Relaxed crystal structures

CrMn3N (P4/mmm), relaxed in PBE:
{"group": "P4/mmm", "cell": {"a": 3.749, "c": 3.815}, "sites": [["Mn", "1a", 0, 0, 0], ["Mn", "2e", 0, 0.5, 0.5], ["Cr", "1c", 0.5, 0.5, 0], ["N", "1d", 0.5, 0.5, 0.5]]}

Fe3PdN (Pm-3m), relaxed in PBE:
{"group": "Pm-3m", "cell": {"a": 3.854}, "sites": [["Fe", "3c", 0, 0.5, 0.5], ["Pd", "1a", 0, 0, 0], ["N", "1b", 0.5, 0.5, 0.5]]}
